Relaxed structures: In0.375Ga0.625Sb/AlAs0.25Sb0.75 on In0.125Al0.875Sb(001)

Each layer is strained to the substrate's lattice, and an alloy is one quasirandom cell.

A superlattice of the two layers (Al24As6Ga15In9Sb42), relaxed in r2SCAN:
96
Lattice="8.7823 0 0 0 8.7823 0 0 0 36.5702" pbc="T T T"
Ga 0.033 4.351 0.647
Ga 4.36 4.43 0.728
In 0 0.053 0.757
Ga 4.39 8.734 0.792
Sb 2.179 4.458 2.234
Sb 6.603 4.461 2.174
Sb 2.289 8.692 2.369
Sb 6.492 8.696 2.364
In 2.24 2.227 3.917
In 6.543 2.246 3.893
Ga 2.206 6.533 3.885
Ga 6.578 6.522 3.863
Sb 4.397 6.472 5.437
Sb 8.778 6.568 5.367
Sb 8.776 2.188 5.535
Sb 4.398 2.3 5.656
In 4.394 8.724 7.147
In 0 4.426 7.166
Ga 4.392 4.443 7.159
In 8.779 8.725 7.162
Sb 2.298 4.41 8.771
Sb 6.485 4.41 8.77
Sb 2.201 8.77 8.883
Sb 6.581 8.771 8.882
Ga 2.234 2.238 10.333
Ga 6.549 2.236 10.327
Ga 2.232 6.551 10.33
Ga 6.551 6.553 10.322
Sb 8.778 2.316 11.802
Sb 8.777 6.481 11.752
Sb 4.396 2.205 11.915
Sb 4.397 6.578 11.866
Ga 4.406 4.424 13.416
Ga 8.767 4.434 13.406
In -0.001 8.76 13.355
Ga 4.392 8.751 13.388
Sb 2.197 4.484 14.894
Sb 6.584 4.477 14.958
Sb 2.282 8.691 14.96
Sb 6.501 8.692 14.967
In 2.212 2.216 16.517
Ga 2.224 6.569 16.53
In 6.565 2.181 16.576
Ga 6.557 6.599 16.576
Sb 0.024 6.613 18.043
Sb 4.365 6.59 18.133
Sb 0.024 2.169 18.227
Sb 4.361 2.186 18.273
Al 0.009 4.437 19.596
Al 4.381 4.412 19.695
Al 0.113 8.734 19.696
Al 4.269 8.76 19.746
Sb 6.607 8.764 21.127
Sb 2.159 4.406 21.167
Sb 6.622 4.4 21.151
As 2.165 8.77 21.16
Al 2.087 2.094 22.583
Al 2.177 6.696 22.579
Al 6.706 2.179 22.651
Al 6.598 6.594 22.658
As 0.02 2.172 24.044
Sb 4.381 2.177 24.019
Sb 0.017 6.602 24.147
Sb 4.37 6.603 24.122
Al 0.001 0.14 25.52
Al 0.016 4.245 25.498
Al 4.392 0.042 25.601
Al 4.378 4.347 25.575
Sb 2.175 0.065 27.072
Sb 6.608 0.064 27.075
Sb 2.177 4.324 27.074
Sb 6.606 4.329 27.076
Al 2.177 6.588 28.486
Al 6.606 6.603 28.514
Al 2.193 2.192 28.681
Al 6.588 2.177 28.7
As 0.018 2.177 29.999
As 4.372 2.169 29.988
Sb 0.018 6.604 30.03
Sb 4.375 6.61 30.013
Al 0.099 0.128 31.448
Al 4.382 4.249 31.356
Al 0.01 4.265 31.368
Al 4.288 0.143 31.466
As 2.178 0.093 32.875
Sb 6.6 0.081 32.882
Sb 2.201 4.338 32.875
Sb 6.583 4.315 32.862
Al 2.203 6.709 34.177
Al 6.573 6.584 34.264
Al 2.108 2.117 34.397
Al 6.69 2.205 34.497
Sb 0.022 6.54 35.694
As 0.032 2.261 35.818
Sb 4.365 6.613 35.759
Sb 4.374 2.166 35.891
